Relaxed structures: Im-3m Ta(110) on Cmcm ZrTe5(010)

15 cells of Ta(110) on 2 of ZrTe5(010), with [1-12] along [100]; the film is strained by −0.5% and −4.1% in the plane and +2.5% along its normal. The learned potential PET-MAD placed the film on the substrate, for up to three pairs of terminations. DFT then relaxed up to 6 Å on each side of the interface, with the rest of the substrate held and the rest of the film rigid, and the same atoms of each slab alone.

The interface (Ta75Te40Zr8), relaxed in r2SCAN+rVV10:
123
Lattice="8.0318 0 0 0 13.6843 0 0 0 38.4" pbc="T T F"
Te 2.003 2.036 7.121
Te 6.019 2.036 7.121
Te 2 4.793 7.112
Te 6.016 4.793 7.112
Te 4.014 10.272 8.518
Te 8.03 10.272 8.518
Zr 4.009 3.423 8.81
Zr 8.025 3.423 8.81
Te 2.003 7.713 9.207
Te 6.019 7.713 9.207
Te 2.001 12.814 9.209
Te 6.017 12.814 9.209
Te 4.013 0.89 10.387
Te 8.029 0.89 10.387
Te 4.011 5.956 10.382
Te 8.026 5.956 10.382
Zr 2.009 10.264 10.748
Zr 6.025 10.264 10.748
Te 2.003 3.431 11.035
Te 6.019 3.431 11.035
Te 0 8.884 12.438
Te 4.016 8.884 12.438
Te 0 11.642 12.438
Te 4.016 11.642 12.438
Te 0 2.042 14.492
Te 4.016 2.042 14.492
Te 0 4.8 14.492
Te 4.016 4.8 14.492
Te 5.953 10.361 16.05
Zr 2.041 3.397 16.092
Zr 5.99 3.449 16.091
Te 2.067 10.174 16.051
Te 0.043 7.731 16.598
Te 4.13 7.812 16.575
Te 3.897 12.712 16.572
Te 7.985 12.817 16.605
Te 6.133 1.131 17.666
Te 1.893 5.722 17.66
Te 1.948 1.055 17.796
Te 6.08 5.799 17.788
Zr 8.025 10.272 18.174
Zr 4.011 10.265 18.33
Te 4.011 3.426 18.673
Te 2.236 8.281 19.719
Te 6.059 8.712 19.668
Te 1.966 11.824 19.668
Te 5.786 12.253 19.717
Te 8.026 3.433 19.806
Ta 4.01 3.428 21.709
Ta 4.046 8.937 21.808
Ta 3.975 11.603 21.807
Ta 3.999 0.725 21.941
Ta 1.299 1.677 21.892
Ta 6.718 5.179 21.895
Ta 4.018 6.132 21.938
Ta 1.31 9.877 21.88
Ta 6.711 10.662 21.881
Ta 6.578 2.476 21.956
Ta 1.442 4.38 21.958
Ta 1.314 7.03 21.988
Ta 6.704 13.51 21.986
Ta 6.763 7.862 22.117
Ta 1.256 12.677 22.115
Ta 2.693 8 24.249
Ta 5.349 9.81 24.23
Ta 2.67 10.73 24.229
Ta 5.327 12.54 24.249
Ta 8.026 0.727 24.312
Ta 5.317 1.593 24.296
Ta 2.668 2.524 24.252
Ta 8.025 3.428 24.271
Ta 5.35 4.332 24.253
Ta 2.702 5.263 24.296
Ta 8.025 6.129 24.314
Ta 5.333 7.046 24.299
Ta 0.041 8.898 24.31
Ta 7.979 11.643 24.309
Ta 2.686 13.494 24.299
Ta 4.01 0.691 26.656
Ta 1.333 1.603 26.656
Ta 6.687 2.516 26.656
Ta 4.01 3.428 26.656
Ta 1.333 4.34 26.656
Ta 6.687 5.253 26.656
Ta 4.01 6.165 26.656
Ta 1.333 7.077 26.656
Ta 6.687 7.99 26.656
Ta 4.01 8.902 26.656
Ta 1.333 9.814 26.656
Ta 6.687 10.726 26.656
Ta 4.01 11.639 26.656
Ta 1.333 12.551 26.656
Ta 6.687 13.463 26.656
Ta 8.025 0.693 29.065
Ta 5.348 1.605 29.065
Ta 2.671 2.517 29.065
Ta 8.025 3.429 29.065
Ta 5.348 4.342 29.065
Ta 2.671 5.254 29.065
Ta 8.025 6.166 29.065
Ta 5.348 7.079 29.065
Ta 2.671 7.991 29.065
Ta 8.025 8.903 29.065
Ta 5.348 9.816 29.065
Ta 2.671 10.728 29.065
Ta 8.025 11.64 29.065
Ta 5.348 12.552 29.065
Ta 2.671 13.465 29.065
Ta 4.008 0.69 31.332
Ta 1.331 1.602 31.332
Ta 6.686 2.515 31.332
Ta 4.008 3.427 31.332
Ta 1.331 4.339 31.332
Ta 6.686 5.252 31.332
Ta 4.008 6.164 31.332
Ta 1.331 7.076 31.332
Ta 6.686 7.988 31.332
Ta 4.008 8.901 31.332
Ta 1.331 9.813 31.332
Ta 6.686 10.725 31.332
Ta 4.008 11.638 31.332
Ta 1.331 12.55 31.332
Ta 6.686 13.462 31.332

The strained slab of Im-3m Ta(110) alone (Ta75), relaxed in r2SCAN+rVV10:
75
Lattice="8.0318 0 0 0 13.6843 0 0 0 22.4" pbc="T T F"
Ta 4.008 0.69 6.544
Ta 1.331 1.603 6.544
Ta 6.685 2.515 6.544
Ta 4.007 3.427 6.544
Ta 1.329 4.339 6.544
Ta 6.684 5.252 6.544
Ta 4.007 6.164 6.544
Ta 1.33 7.076 6.544
Ta 6.685 7.989 6.544
Ta 4.008 8.901 6.544
Ta 1.33 9.813 6.544
Ta 6.684 10.725 6.544
Ta 4.007 11.638 6.544
Ta 1.33 12.55 6.544
Ta 6.685 13.462 6.544
Ta 8.023 0.69 8.841
Ta 5.346 1.603 8.841
Ta 2.669 2.515 8.841
Ta 8.023 3.427 8.841
Ta 5.346 4.339 8.841
Ta 2.669 5.252 8.841
Ta 8.023 6.164 8.841
Ta 5.346 7.076 8.841
Ta 2.669 7.988 8.841
Ta 8.023 8.901 8.841
Ta 5.346 9.813 8.841
Ta 2.668 10.725 8.841
Ta 8.023 11.638 8.841
Ta 5.346 12.55 8.841
Ta 2.669 13.462 8.841
Ta 4.007 0.69 11.202
Ta 1.33 1.603 11.202
Ta 6.684 2.515 11.202
Ta 4.007 3.427 11.202
Ta 1.33 4.339 11.202
Ta 6.684 5.252 11.202
Ta 4.007 6.164 11.202
Ta 1.33 7.076 11.202
Ta 6.684 7.988 11.202
Ta 4.007 8.901 11.202
Ta 1.33 9.813 11.202
Ta 6.684 10.725 11.202
Ta 4.007 11.638 11.202
Ta 1.33 12.55 11.202
Ta 6.684 13.462 11.202
Ta 8.023 0.692 13.61
Ta 5.345 1.604 13.61
Ta 2.668 2.516 13.61
Ta 8.023 3.429 13.61
Ta 5.345 4.341 13.61
Ta 2.668 5.253 13.61
Ta 8.023 6.165 13.61
Ta 5.345 7.078 13.61
Ta 2.668 7.99 13.61
Ta 8.023 8.902 13.61
Ta 5.345 9.815 13.61
Ta 2.668 10.727 13.61
Ta 8.023 11.639 13.61
Ta 5.345 12.551 13.61
Ta 2.668 13.464 13.61
Ta 4.006 0.689 15.877
Ta 1.329 1.601 15.877
Ta 6.683 2.514 15.877
Ta 4.006 3.426 15.877
Ta 1.329 4.338 15.877
Ta 6.683 5.251 15.877
Ta 4.006 6.163 15.877
Ta 1.329 7.075 15.877
Ta 6.683 7.987 15.877
Ta 4.006 8.9 15.877
Ta 1.329 9.812 15.877
Ta 6.683 10.724 15.877
Ta 4.006 11.637 15.877
Ta 1.329 12.549 15.877
Ta 6.683 13.461 15.877
